Relaxed surfaces of YCrO3 (Pnma)

Miller indices refer to the conventional cell with roughly a = 5.5 Å, b = 7.5 Å, c = 5.2 Å. A slab's termination, or an adsorbate's site, needn't be the most stable one. Unless it was free, the lattice is the bulk crystal's, which may come from another functional.

A (121) slab with OH added as an adsorbate (Cr12HO37Y12, net moment 1 μB), relaxed in r2SCAN+U with the first 19 atoms held:
62
Lattice="7.6243 0 0 -0.4045 10.7207 0 0 0 22.9639" pbc="T T F"
O 5.51 3.11 6.615
O 1.381 10.268 6.587
O 1.657 4.821 6.656
O 5.697 8.456 6.677
O 3.732 6.527 7.021
Y 7.393 4.079 7.449
Y 3.718 4.181 7.365
Cr 2.035 1.093 7.546
O 3.988 0.779 7.585
Cr 5.8 1.474 7.583
O 0.147 1.858 7.604
Cr 1.895 6.485 7.583
Cr 5.533 6.829 7.621
Y -0.059 9.147 7.71
Y 3.843 9.29 7.652
O -0.095 6.65 7.914
O 2.016 8.288 8.507
O 5.363 5.058 8.62
O 5.936 10.465 8.589
O 2.563 2.805 8.668
O 4.987 7.832 9.115
O 1.765 0.25 9.242
O 2.288 5.62 9.222
O 5.579 2.255 9.295
O 0.096 3.953 9.661
Y 0.008 1.472 9.942
Y 3.676 1.406 10.114
O -0.117 8.729 10.134
Cr 2.007 3.955 10.2
Cr 5.82 3.975 10.222
Cr 1.775 9.313 10.24
Cr 5.614 9.319 10.213
Y 0.341 6.524 10.345
O 3.69 9.911 10.255
Y 4.018 6.422 10.501
O 3.91 3.958 10.77
O 1.695 2.295 11.23
O 6.055 5.676 11.187
O 2.294 7.681 11.229
O 6.62 0.08 11.343
O 6.234 2.901 11.847
O 1.518 5.085 11.758
O 5.31 8.178 11.83
O 1.501 10.277 12.027
O 4.054 1.288 12.466
O 0.094 7.109 12.69
Y 3.614 9.478 12.705
Cr 6.047 1.123 12.8
Cr 2.07 1.383 12.85
Y 4.193 3.835 12.946
O 3.921 6.048 12.86
Cr 2.037 6.804 12.901
Y 7.194 9.286 12.927
Y 0.348 3.71 13.021
Cr 5.888 6.479 12.98
O 0.229 1.409 13.428
O 2.349 3.069 13.778
O 6.164 4.888 13.751
O 5.385 10.285 13.782
O 2.38 8.253 13.943
O 5.936 7.662 14.388
H 5.091 7.89 14.797

A (121) slab with O added as an adsorbate (Cr12O37Y12, net moment 2 μB), relaxed in r2SCAN+U with the first 19 atoms held:
61
Lattice="7.6243 0 0 -0.4045 10.7207 0 0 0 22.9639" pbc="T T F"
O 5.51 3.11 6.615
O 1.381 10.268 6.587
O 1.657 4.821 6.656
O 5.697 8.456 6.677
O 3.732 6.527 7.021
Y 7.393 4.079 7.449
Y 3.718 4.181 7.365
Cr 2.035 1.093 7.546
O 3.988 0.779 7.585
Cr 5.8 1.474 7.583
O 0.147 1.858 7.604
Cr 1.895 6.485 7.583
Cr 5.533 6.829 7.621
Y -0.059 9.147 7.71
Y 3.843 9.29 7.652
O -0.095 6.65 7.914
O 2.016 8.288 8.507
O 5.363 5.058 8.62
O 5.936 10.465 8.589
O 2.563 2.808 8.676
O 5 7.839 9.118
O 1.77 0.248 9.236
O 2.283 5.625 9.221
O 5.576 2.245 9.297
O 0.094 3.958 9.659
Y 0.018 1.493 9.937
Y 3.672 1.405 10.13
Cr 2.005 3.968 10.204
Cr 5.812 3.982 10.224
O -0.11 8.734 10.179
Cr 1.793 9.315 10.232
Cr 5.619 9.326 10.223
Y 0.279 6.503 10.336
O 3.706 9.908 10.276
Y 4.021 6.429 10.5
O 3.901 3.964 10.779
O 1.708 2.311 11.223
O 6.025 5.66 11.166
O 2.253 7.678 11.228
O 6.655 0.088 11.334
O 1.488 5.114 11.762
O 6.236 2.898 11.854
O 5.273 8.161 11.853
O 1.558 10.346 11.972
O 4.084 1.285 12.516
O -0.016 7.096 12.718
Cr 6.084 1.111 12.808
Y 3.635 9.481 12.763
Cr 2.095 1.44 12.856
Y 4.229 3.851 12.946
O 3.892 6.091 12.855
Cr 1.95 6.832 12.888
Y -0.272 9.335 12.858
Y 0.307 3.758 13.03
Cr 5.768 6.611 13.125
O 0.259 1.433 13.427
O 2.349 3.125 13.761
O 6.118 4.935 13.76
O 5.488 10.237 13.757
O 2.104 8.377 13.855
O 5.625 7.516 14.401

A (121) slab with O added as an adsorbate (Cr12O37Y12), relaxed in r2SCAN+U with the first 19 atoms held:
61
Lattice="7.6243 0 0 -0.4045 10.7207 0 0 0 22.9639" pbc="T T F"
O 5.51 3.11 6.615
O 1.381 10.268 6.587
O 1.657 4.821 6.656
O 5.697 8.456 6.677
O 3.732 6.527 7.021
Y 7.393 4.079 7.449
Y 3.718 4.181 7.365
Cr 2.035 1.093 7.546
O 3.988 0.779 7.585
Cr 5.8 1.474 7.583
O 0.147 1.858 7.604
Cr 1.895 6.485 7.583
Cr 5.533 6.829 7.621
Y -0.059 9.147 7.71
Y 3.843 9.29 7.652
O -0.095 6.65 7.914
O 2.016 8.288 8.507
O 5.363 5.058 8.62
O 5.936 10.465 8.589
O 2.563 2.803 8.663
O 4.981 7.84 9.107
O 2.289 5.621 9.225
O 1.765 0.238 9.253
O 5.581 2.254 9.289
O 0.101 3.96 9.653
Y 0.007 1.484 9.943
Y 3.681 1.412 10.116
Cr 2.011 3.949 10.204
Cr 5.822 3.978 10.221
O -0.113 8.714 10.151
Cr 5.617 9.324 10.202
Y 0.316 6.491 10.329
Cr 1.771 9.311 10.27
O 3.687 9.911 10.3
Y 4.038 6.411 10.492
O 3.912 3.95 10.769
O 1.714 2.272 11.215
O 6.047 5.666 11.177
O 6.63 0.077 11.343
O 2.303 7.676 11.262
O 1.502 5.081 11.75
O 6.256 2.899 11.82
O 5.306 8.188 11.791
O 1.52 10.215 12.125
O 4.058 1.291 12.465
O 0.167 7.038 12.708
Y 3.682 9.475 12.727
Cr 6.057 1.15 12.784
O 3.799 6.033 12.832
Cr 2.063 1.39 12.858
Cr 2.029 6.821 12.898
Y 7.116 9.257 12.933
Y 4.198 3.825 12.956
Y 0.307 3.741 13.056
Cr 5.867 6.5 13.064
O 0.224 1.442 13.427
O 2.336 3.077 13.767
O 6.111 4.846 13.804
O 5.381 10.324 13.778
O 2.374 8.082 13.95
O 5.818 7.703 14.23

A (121) slab with O2H added as an adsorbate (Cr12HO38Y12, net moment 1 μB), relaxed in r2SCAN+U with the first 19 atoms held:
63
Lattice="7.6243 0 0 -0.4045 10.7207 0 0 0 22.9639" pbc="T T F"
O 5.51 3.11 6.615
O 1.381 10.268 6.587
O 1.657 4.821 6.656
O 5.697 8.456 6.677
O 3.732 6.527 7.021
Y 7.393 4.079 7.449
Y 3.718 4.181 7.365
Cr 2.035 1.093 7.546
O 3.988 0.779 7.585
Cr 5.8 1.474 7.583
O 0.147 1.858 7.604
Cr 1.895 6.485 7.583
Cr 5.533 6.829 7.621
Y -0.059 9.147 7.71
Y 3.843 9.29 7.652
O -0.095 6.65 7.914
O 2.016 8.288 8.507
O 5.363 5.058 8.62
O 5.936 10.465 8.589
O 2.563 2.807 8.675
O 4.999 7.831 9.117
O 1.765 0.249 9.233
O 2.271 5.623 9.223
O 5.572 2.248 9.298
O 0.085 3.959 9.659
Y 0.007 1.479 9.946
Y 3.666 1.4 10.131
Cr 1.997 3.961 10.204
Cr 5.805 3.972 10.224
O -0.104 8.733 10.183
Cr 1.797 9.316 10.22
Cr 5.617 9.318 10.226
Y 0.291 6.506 10.336
O 3.706 9.905 10.251
Y 3.994 6.433 10.5
O 3.897 3.961 10.777
O 1.702 2.308 11.228
O 6.013 5.667 11.193
O 2.244 7.675 11.221
O 6.645 0.075 11.354
O 6.249 2.883 11.841
O 1.467 5.098 11.759
O 5.273 8.164 11.816
O 1.582 10.356 11.944
O 4.087 1.299 12.504
O 0.005 7.088 12.733
Y 3.639 9.447 12.744
Cr 6.079 1.118 12.808
Cr 2.101 1.425 12.854
O 3.836 6.069 12.858
Cr 1.945 6.823 12.89
Y -0.197 9.295 12.852
Y 0.317 3.73 13.043
Y 4.197 3.852 12.956
Cr 5.794 6.498 12.996
O 0.26 1.409 13.43
O 2.343 3.1 13.781
O 6.125 4.88 13.763
O 2.068 8.415 13.814
O 5.437 10.272 13.809
O 5.393 7.559 14.422
H 5.937 9.276 14.876
O 6.418 8.376 14.987

A (121) slab with OH added as an adsorbate (Cr12HO37Y12, net moment 1 μB), relaxed in r2SCAN+U with the first 19 atoms held:
62
Lattice="7.6243 0 0 -0.4045 10.7207 0 0 0 22.9639" pbc="T T F"
O 5.51 3.11 6.615
O 1.381 10.268 6.587
O 1.657 4.821 6.656
O 5.697 8.456 6.677
O 3.732 6.527 7.021
Y 7.393 4.079 7.449
Y 3.718 4.181 7.365
Cr 2.035 1.093 7.546
O 3.988 0.779 7.585
Cr 5.8 1.474 7.583
O 0.147 1.858 7.604
Cr 1.895 6.485 7.583
Cr 5.533 6.829 7.621
Y -0.059 9.147 7.71
Y 3.843 9.29 7.652
O -0.095 6.65 7.914
O 2.016 8.288 8.507
O 5.363 5.058 8.62
O 5.936 10.465 8.589
O 2.564 2.813 8.688
O 4.988 7.833 9.121
O 1.779 0.26 9.24
O 2.263 5.624 9.223
O 5.569 2.257 9.29
O 0.091 3.943 9.647
Y 0.04 1.523 9.931
Y 3.668 1.412 10.134
O -0.124 8.731 10.071
Cr 1.998 3.961 10.229
Cr 5.81 3.966 10.219
Cr 1.773 9.315 10.226
Y 0.306 6.55 10.271
Cr 5.614 9.29 10.264
O 3.694 9.916 10.293
Y 3.974 6.444 10.504
O 3.91 3.971 10.804
O 6.057 5.684 11.153
O 2.185 7.66 11.218
O 6.623 0.117 11.318
O 1.74 2.315 11.255
O 6.277 2.839 11.807
O 1.396 5.127 11.754
O 5.121 8.131 11.827
O 1.586 10.33 11.954
O 4.234 1.288 12.562
Cr 6.147 0.994 12.762
Cr 5.811 6.503 12.845
Y 3.624 9.506 12.818
O 3.827 6.033 12.852
Cr 1.934 6.761 12.864
O -0.012 7.249 12.912
Cr 2.148 1.395 12.963
Y 0.283 3.739 13.047
Y 4.262 3.843 13.003
O 0.162 1.437 13.431
Y 0.242 9.426 13.405
O 2.353 3.11 13.811
O 6.142 4.841 13.806
O 5.613 10.202 13.753
O 2.189 8.279 13.891
O 2.351 0.127 14.443
H 2.383 0.571 15.295

A (121) slab with OH added as an adsorbate (Cr12HO37Y12, net moment 1 μB), relaxed in r2SCAN+U with the first 19 atoms held:
62
Lattice="7.6243 0 0 -0.4045 10.7207 0 0 0 22.9639" pbc="T T F"
O 5.51 3.11 6.615
O 1.381 10.268 6.587
O 1.657 4.821 6.656
O 5.697 8.456 6.677
O 3.732 6.527 7.021
Y 7.393 4.079 7.449
Y 3.718 4.181 7.365
Cr 2.035 1.093 7.546
O 3.988 0.779 7.585
Cr 5.8 1.474 7.583
O 0.147 1.858 7.604
Cr 1.895 6.485 7.583
Cr 5.533 6.829 7.621
Y -0.059 9.147 7.71
Y 3.843 9.29 7.652
O -0.095 6.65 7.914
O 2.016 8.288 8.507
O 5.363 5.058 8.62
O 5.936 10.465 8.589
O 2.555 2.816 8.678
O 5 7.833 9.128
O 1.767 0.249 9.239
O 2.283 5.629 9.221
O 5.583 2.262 9.289
O 0.107 3.984 9.649
Y 0.037 1.523 9.958
Y 3.667 1.419 10.139
Cr 2.012 3.955 10.227
Cr 5.829 3.972 10.215
O -0.116 8.734 10.188
Cr 1.798 9.324 10.236
Cr 5.597 9.331 10.233
Y 0.348 6.529 10.273
O 3.699 9.908 10.272
Y 4.001 6.41 10.478
O 3.924 3.966 10.767
O 6.086 5.709 11.13
O 2.247 7.664 11.248
O 6.62 0.114 11.315
O 1.715 2.331 11.259
O 6.296 2.886 11.794
O 1.478 5.142 11.783
O 5.32 8.223 11.938
O 1.554 10.274 11.939
O 4.122 1.333 12.422
Cr 6.087 1.153 12.794
O 3.877 5.991 12.751
Y -0.35 9.438 12.793
Cr 5.857 6.438 12.854
Cr 1.996 6.797 12.878
O 0.122 7.173 12.881
Y 3.62 9.602 12.864
Cr 2.15 1.325 12.969
Y 4.243 3.791 12.973
Y 0.357 3.676 13.077
O 0.239 1.403 13.408
O 2.386 3.081 13.823
O 6.154 4.81 13.79
O 5.485 10.275 13.795
O 2.574 7.9 13.984
O 2.6 0.005 14.353
H 2.754 0.339 15.239

A (121) slab with O added as an adsorbate (Cr12O37Y12), relaxed in r2SCAN+U with the first 19 atoms held:
61
Lattice="7.6243 0 0 -0.4045 10.7207 0 0 0 22.9639" pbc="T T F"
O 5.51 3.11 6.615
O 1.381 10.268 6.587
O 1.657 4.821 6.656
O 5.697 8.456 6.677
O 3.732 6.527 7.021
Y 7.393 4.079 7.449
Y 3.718 4.181 7.365
Cr 2.035 1.093 7.546
O 3.988 0.779 7.585
Cr 5.8 1.474 7.583
O 0.147 1.858 7.604
Cr 1.895 6.485 7.583
Cr 5.533 6.829 7.621
Y -0.059 9.147 7.71
Y 3.843 9.29 7.652
O -0.095 6.65 7.914
O 2.016 8.288 8.507
O 5.363 5.058 8.62
O 5.936 10.465 8.589
O 2.564 2.82 8.694
O 4.998 7.836 9.127
O 1.77 0.261 9.222
O 2.256 5.626 9.229
O 5.569 2.251 9.299
O 0.086 3.938 9.662
Y 0.029 1.489 9.953
Y 3.65 1.408 10.143
O -0.124 8.737 10.071
Cr 1.994 3.957 10.233
Cr 5.805 3.969 10.21
Cr 1.774 9.325 10.196
Y 0.305 6.56 10.276
Cr 5.616 9.31 10.277
O 3.698 9.924 10.28
Y 3.967 6.461 10.504
O 3.905 3.988 10.799
O 6.051 5.687 11.162
O 2.185 7.676 11.211
O 1.73 2.299 11.275
O 6.645 0.1 11.378
O 6.242 2.859 11.829
O 1.414 5.132 11.769
O 1.58 10.394 11.844
O 5.119 8.163 11.852
O 4.212 1.332 12.541
Cr 6.139 1.026 12.848
Cr 5.805 6.541 12.84
Y 3.571 9.574 12.79
O 3.824 6.048 12.859
Cr 1.929 6.79 12.862
O -0.013 7.269 12.879
Y 0.244 3.769 13.014
Y 4.306 3.87 12.975
Cr 2.179 1.427 13.06
Y 0.247 9.485 13.308
O 0.168 1.491 13.438
O 2.358 3.069 13.773
O 6.145 4.863 13.805
O 5.549 10.295 13.801
O 2.158 8.333 13.853
O 2.332 0.182 14.222

A (121) slab with O added as an adsorbate (Cr12O37Y12, net moment 2 μB), relaxed in r2SCAN+U with the first 19 atoms held:
61
Lattice="7.6243 0 0 -0.4045 10.7207 0 0 0 22.9639" pbc="T T F"
O 5.51 3.11 6.615
O 1.381 10.268 6.587
O 1.657 4.821 6.656
O 5.697 8.456 6.677
O 3.732 6.527 7.021
Y 7.393 4.079 7.449
Y 3.718 4.181 7.365
Cr 2.035 1.093 7.546
O 3.988 0.779 7.585
Cr 5.8 1.474 7.583
O 0.147 1.858 7.604
Cr 1.895 6.485 7.583
Cr 5.533 6.829 7.621
Y -0.059 9.147 7.71
Y 3.843 9.29 7.652
O -0.095 6.65 7.914
O 2.016 8.288 8.507
O 5.363 5.058 8.62
O 5.936 10.465 8.589
O 2.562 2.809 8.672
O 5.001 7.83 9.128
O 1.762 0.241 9.228
O 2.278 5.626 9.219
O 5.57 2.249 9.294
O 0.098 3.96 9.649
Y 0.04 1.514 9.954
Y 3.638 1.414 10.16
Cr 2.008 3.945 10.217
Cr 5.818 3.963 10.198
O -0.108 8.743 10.226
Cr 1.808 9.326 10.225
Cr 5.597 9.33 10.232
Y 0.345 6.523 10.301
O 3.702 9.913 10.259
Y 3.984 6.426 10.497
O 3.921 3.979 10.77
O 6.065 5.678 11.138
O 1.731 2.312 11.248
O 2.236 7.676 11.221
O 6.636 0.104 11.323
O 6.278 2.856 11.801
O 1.463 5.108 11.755
O 5.285 8.2 11.898
O 1.581 10.386 11.947
O 4.117 1.367 12.472
Cr 6.103 1.104 12.806
O 3.87 6.024 12.825
Y -0.269 9.334 12.764
Y 3.621 9.524 12.836
Y 4.276 3.812 12.944
Cr 5.835 6.438 12.854
Cr 1.986 6.794 12.892
O 0.026 7.136 12.858
Y 0.312 3.719 12.994
Cr 2.17 1.284 13.163
O 0.332 1.406 13.384
O 2.349 2.998 13.758
O 6.141 4.774 13.78
O 5.546 10.235 13.774
O 2.289 8.261 13.897
O 2.641 0.354 14.36

A (121) slab with O2H added as an adsorbate (Cr12HO38Y12, net moment 1 μB), relaxed in r2SCAN+U with the first 19 atoms held:
63
Lattice="7.6243 0 0 -0.4045 10.7207 0 0 0 22.9639" pbc="T T F"
O 5.51 3.11 6.615
O 1.381 10.268 6.587
O 1.657 4.821 6.656
O 5.697 8.456 6.677
O 3.732 6.527 7.021
Y 7.393 4.079 7.449
Y 3.718 4.181 7.365
Cr 2.035 1.093 7.546
O 3.988 0.779 7.585
Cr 5.8 1.474 7.583
O 0.147 1.858 7.604
Cr 1.895 6.485 7.583
Cr 5.533 6.829 7.621
Y -0.059 9.147 7.71
Y 3.843 9.29 7.652
O -0.095 6.65 7.914
O 2.016 8.288 8.507
O 5.363 5.058 8.62
O 5.936 10.465 8.589
O 2.558 2.817 8.679
O 5.001 7.835 9.123
O 1.766 0.247 9.237
O 2.277 5.633 9.229
O 5.574 2.261 9.288
O 0.099 3.962 9.65
Y 0.029 1.511 9.956
Y 3.659 1.421 10.144
Cr 2.004 3.952 10.223
Cr 5.818 3.973 10.213
O -0.115 8.736 10.171
Cr 1.789 9.323 10.237
Cr 5.607 9.331 10.225
Y 0.346 6.54 10.284
O 3.698 9.91 10.273
Y 4.008 6.422 10.489
O 3.913 3.97 10.773
O 6.09 5.702 11.141
O 1.723 2.305 11.247
O 6.598 0.118 11.315
O 2.265 7.684 11.276
O 6.243 2.886 11.802
O 1.435 5.131 11.767
O 5.297 8.204 11.9
O 1.545 10.297 11.949
O 4.077 1.303 12.471
Cr 6.053 1.143 12.797
O 3.887 5.987 12.775
Y 3.654 9.555 12.752
Cr 5.871 6.44 12.873
Cr 2.021 6.689 12.866
Y -0.356 9.428 12.85
Cr 2.103 1.324 12.992
Y 4.241 3.793 12.976
O 0.088 7.186 12.963
Y 0.299 3.692 13.064
O 0.22 1.439 13.375
O 2.343 3.074 13.775
O 6.136 4.798 13.807
O 5.435 10.273 13.776
O 2.705 8.003 14.093
O 2.455 0.167 14.426
H 2.057 8.488 14.641
O 1.077 9.978 14.67

A (121) slab with O2H added as an adsorbate (Cr12HO38Y12, net moment 1 μB), relaxed in r2SCAN+U with the first 19 atoms held:
63
Lattice="7.6243 0 0 -0.4045 10.7207 0 0 0 22.9639" pbc="T T F"
O 5.51 3.11 6.615
O 1.381 10.268 6.587
O 1.657 4.821 6.656
O 5.697 8.456 6.677
O 3.732 6.527 7.021
Y 7.393 4.079 7.449
Y 3.718 4.181 7.365
Cr 2.035 1.093 7.546
O 3.988 0.779 7.585
Cr 5.8 1.474 7.583
O 0.147 1.858 7.604
Cr 1.895 6.485 7.583
Cr 5.533 6.829 7.621
Y -0.059 9.147 7.71
Y 3.843 9.29 7.652
O -0.095 6.65 7.914
O 2.016 8.288 8.507
O 5.363 5.058 8.62
O 5.936 10.465 8.589
O 2.561 2.813 8.681
O 5.002 7.833 9.125
O 1.767 0.249 9.235
O 2.277 5.625 9.22
O 5.57 2.253 9.295
O 0.093 3.964 9.653
Y 0.033 1.517 9.956
Y 3.653 1.416 10.161
Cr 2.002 3.954 10.226
Cr 5.811 3.966 10.215
O -0.109 8.74 10.199
Cr 1.803 9.327 10.229
Cr 5.606 9.332 10.228
Y 0.336 6.525 10.287
O 3.707 9.914 10.263
Y 3.991 6.421 10.481
O 3.91 3.976 10.782
O 6.064 5.693 11.14
O 2.242 7.668 11.231
O 6.626 0.112 11.318
O 1.726 2.315 11.251
O 6.239 2.887 11.814
O 1.451 5.136 11.76
O 5.292 8.205 11.896
O 1.584 10.325 11.93
O 4.096 1.289 12.514
Cr 6.09 1.128 12.811
O 3.844 6.03 12.801
Y -0.273 9.394 12.787
Y 3.672 9.582 12.803
Cr 5.842 6.451 12.854
Cr 2.005 6.799 12.877
O 0.07 7.147 12.863
Cr 2.105 1.365 13.001
Y 4.241 3.806 12.98
Y 0.3 3.73 13.057
O 0.22 1.477 13.394
O 2.348 3.106 13.776
O 6.119 4.826 13.81
O 5.574 10.216 13.763
O 2.391 8.122 13.913
O 2.097 0.234 14.544
O 3.038 10.59 14.966
H 2.832 9.893 15.604

A (121) slab with O2H added as an adsorbate (Cr12HO38Y12, net moment 1 μB), relaxed in r2SCAN+U with the first 19 atoms held:
63
Lattice="7.6243 0 0 -0.4045 10.7207 0 0 0 22.9639" pbc="T T F"
O 5.51 3.11 6.615
O 1.381 10.268 6.587
O 1.657 4.821 6.656
O 5.697 8.456 6.677
O 3.732 6.527 7.021
Y 7.393 4.079 7.449
Y 3.718 4.181 7.365
Cr 2.035 1.093 7.546
O 3.988 0.779 7.585
Cr 5.8 1.474 7.583
O 0.147 1.858 7.604
Cr 1.895 6.485 7.583
Cr 5.533 6.829 7.621
Y -0.059 9.147 7.71
Y 3.843 9.29 7.652
O -0.095 6.65 7.914
O 2.016 8.288 8.507
O 5.363 5.058 8.62
O 5.936 10.465 8.589
O 2.556 2.814 8.671
O 4.998 7.833 9.126
O 1.767 0.244 9.245
O 2.285 5.627 9.219
O 5.585 2.264 9.285
O 0.107 3.986 9.645
Y 0.036 1.525 9.958
Y 3.673 1.42 10.126
Cr 2.013 3.954 10.223
Cr 5.83 3.971 10.216
O -0.116 8.73 10.203
Cr 1.8 9.318 10.246
Cr 5.595 9.33 10.229
Y 0.348 6.518 10.279
O 3.697 9.906 10.272
Y 4 6.408 10.478
O 3.925 3.967 10.768
O 6.079 5.705 11.132
O 1.718 2.328 11.246
O 2.243 7.653 11.243
O 6.621 0.112 11.31
O 6.306 2.885 11.793
O 1.475 5.128 11.777
O 5.314 8.209 11.928
O 1.56 10.253 11.988
O 4.133 1.337 12.397
Cr 6.101 1.149 12.802
O 3.86 5.989 12.763
Y 7.257 9.397 12.769
Cr 2.161 1.327 12.944
Cr 5.853 6.424 12.858
Cr 2.006 6.791 12.882
O 0.116 7.14 12.877
Y 3.644 9.611 12.865
Y 4.247 3.774 12.974
Y 0.356 3.675 13.083
O 0.254 1.404 13.404
O 2.385 3.078 13.839
O 6.143 4.799 13.788
O 5.51 10.255 13.777
O 2.533 7.945 13.961
O 2.694 0.134 14.385
O 3.416 0.852 15.421
H 2.869 1.655 15.479

A (121) slab with O2H added as an adsorbate (Cr12HO38Y12, net moment 1 μB), relaxed in r2SCAN+U with the first 19 atoms held:
63
Lattice="7.6243 0 0 -0.4045 10.7207 0 0 0 22.9639" pbc="T T F"
O 5.51 3.11 6.615
O 1.381 10.268 6.587
O 1.657 4.821 6.656
O 5.697 8.456 6.677
O 3.732 6.527 7.021
Y 7.393 4.079 7.449
Y 3.718 4.181 7.365
Cr 2.035 1.093 7.546
O 3.988 0.779 7.585
Cr 5.8 1.474 7.583
O 0.147 1.858 7.604
Cr 1.895 6.485 7.583
Cr 5.533 6.829 7.621
Y -0.059 9.147 7.71
Y 3.843 9.29 7.652
O -0.095 6.65 7.914
O 2.016 8.288 8.507
O 5.363 5.058 8.62
O 5.936 10.465 8.589
O 2.563 2.81 8.684
O 5.003 7.83 9.126
O 1.764 0.25 9.228
O 2.268 5.623 9.222
O 5.563 2.246 9.296
O 0.086 3.946 9.657
Y 0.027 1.502 9.952
Y 3.645 1.41 10.168
Cr 1.997 3.951 10.224
Cr 5.8 3.964 10.204
O -0.106 8.744 10.201
Cr 1.802 9.332 10.222
Cr 5.611 9.33 10.232
Y 0.331 6.529 10.302
O 3.707 9.916 10.257
Y 3.978 6.435 10.495
O 3.903 3.982 10.778
O 6.056 5.675 11.148
O 2.227 7.679 11.217
O 6.633 0.107 11.329
O 1.726 2.299 11.26
O 6.203 2.885 11.819
O 1.445 5.117 11.755
O 5.273 8.184 11.865
O 1.588 10.404 11.915
O 4.08 1.296 12.555
Cr 6.08 1.105 12.823
O 3.851 6.048 12.829
Cr 5.819 6.47 12.85
Y -0.209 9.374 12.82
Y 3.661 9.541 12.773
Cr 1.972 6.797 12.878
O 0.016 7.152 12.858
Cr 2.092 1.401 13.036
Y 0.24 3.764 13.018
Y 4.27 3.837 12.958
O 0.218 1.514 13.388
O 2.336 3.062 13.729
O 6.105 4.82 13.817
O 5.584 10.193 13.758
O 2.253 8.295 13.878
O 2.038 0.323 14.521
O 2.886 10.5 14.972
H 2.588 9.575 15.153

A (121) slab with O2H added as an adsorbate (Cr12HO38Y12, net moment 1 μB), relaxed in r2SCAN+U with the first 19 atoms held:
63
Lattice="7.6243 0 0 -0.4045 10.7207 0 0 0 22.9639" pbc="T T F"
O 5.51 3.11 6.615
O 1.381 10.268 6.587
O 1.657 4.821 6.656
O 5.697 8.456 6.677
O 3.732 6.527 7.021
Y 7.393 4.079 7.449
Y 3.718 4.181 7.365
Cr 2.035 1.093 7.546
O 3.988 0.779 7.585
Cr 5.8 1.474 7.583
O 0.147 1.858 7.604
Cr 1.895 6.485 7.583
Cr 5.533 6.829 7.621
Y -0.059 9.147 7.71
Y 3.843 9.29 7.652
O -0.095 6.65 7.914
O 2.016 8.288 8.507
O 5.363 5.058 8.62
O 5.936 10.465 8.589
O 2.563 2.81 8.686
O 5.003 7.831 9.124
O 1.765 0.25 9.228
O 2.266 5.623 9.223
O 5.563 2.245 9.297
O 0.086 3.944 9.659
Y 0.027 1.5 9.952
Y 3.645 1.409 10.169
Cr 1.996 3.951 10.226
Cr 5.8 3.964 10.205
O -0.106 8.745 10.195
Cr 1.802 9.331 10.221
Cr 5.613 9.329 10.235
Y 0.327 6.532 10.299
O 3.708 9.916 10.256
Y 3.979 6.438 10.493
O 3.902 3.984 10.78
O 6.055 5.674 11.15
O 2.224 7.678 11.216
O 6.64 0.103 11.331
O 1.728 2.298 11.26
O 6.201 2.885 11.82
O 1.444 5.119 11.758
O 5.264 8.184 11.865
O 1.589 10.404 11.914
O 4.085 1.295 12.556
Cr 6.082 1.105 12.822
O 3.849 6.047 12.831
Y -0.197 9.38 12.835
Y 3.666 9.556 12.778
Cr 5.818 6.473 12.85
Cr 1.971 6.798 12.88
O 0.014 7.154 12.857
Cr 2.094 1.397 13.037
Y 0.24 3.762 13.016
Y 4.268 3.836 12.959
O 0.22 1.516 13.383
O 2.335 3.056 13.735
O 6.106 4.821 13.814
O 5.587 10.196 13.763
O 2.243 8.303 13.882
O 2.019 0.317 14.52
O 2.852 10.483 14.994
H 2.563 9.532 15.076

A (121) slab with O2H added as an adsorbate (Cr12HO38Y12, net moment 1 μB), relaxed in r2SCAN+U with the first 19 atoms held:
63
Lattice="7.6243 0 0 -0.4045 10.7207 0 0 0 22.9639" pbc="T T F"
O 5.51 3.11 6.615
O 1.381 10.268 6.587
O 1.657 4.821 6.656
O 5.697 8.456 6.677
O 3.732 6.527 7.021
Y 7.393 4.079 7.449
Y 3.718 4.181 7.365
Cr 2.035 1.093 7.546
O 3.988 0.779 7.585
Cr 5.8 1.474 7.583
O 0.147 1.858 7.604
Cr 1.895 6.485 7.583
Cr 5.533 6.829 7.621
Y -0.059 9.147 7.71
Y 3.843 9.29 7.652
O -0.095 6.65 7.914
O 2.016 8.288 8.507
O 5.363 5.058 8.62
O 5.936 10.465 8.589
O 2.556 2.815 8.67
O 4.999 7.832 9.125
O 1.767 0.243 9.245
O 2.287 5.626 9.218
O 5.586 2.265 9.284
O 0.108 3.987 9.644
Y 0.036 1.526 9.958
Y 3.675 1.42 10.125
Cr 2.014 3.953 10.223
Cr 5.831 3.971 10.215
O -0.115 8.731 10.205
Cr 1.802 9.317 10.247
Cr 5.594 9.33 10.227
Y 0.35 6.516 10.278
O 3.697 9.905 10.269
Y 4.002 6.407 10.478
O 3.927 3.966 10.768
O 6.081 5.703 11.132
O 1.72 2.326 11.244
O 2.243 7.65 11.24
O 6.62 0.114 11.307
O 6.31 2.884 11.792
O 1.477 5.127 11.777
O 5.312 8.207 11.924
O 1.567 10.25 11.994
O 4.137 1.339 12.387
Cr 6.106 1.148 12.803
O 3.863 5.987 12.764
Y 7.259 9.393 12.758
Cr 2.167 1.328 12.941
Cr 5.853 6.423 12.858
Cr 2.007 6.793 12.88
O 0.118 7.138 12.873
Y 3.649 9.613 12.866
Y 4.253 3.772 12.974
Y 0.356 3.676 13.083
O 0.258 1.406 13.403
O 2.389 3.083 13.836
O 6.145 4.799 13.788
O 5.52 10.252 13.772
O 2.536 7.948 13.96
O 2.739 0.17 14.394
O 3.505 0.943 15.36
H 2.971 1.757 15.383
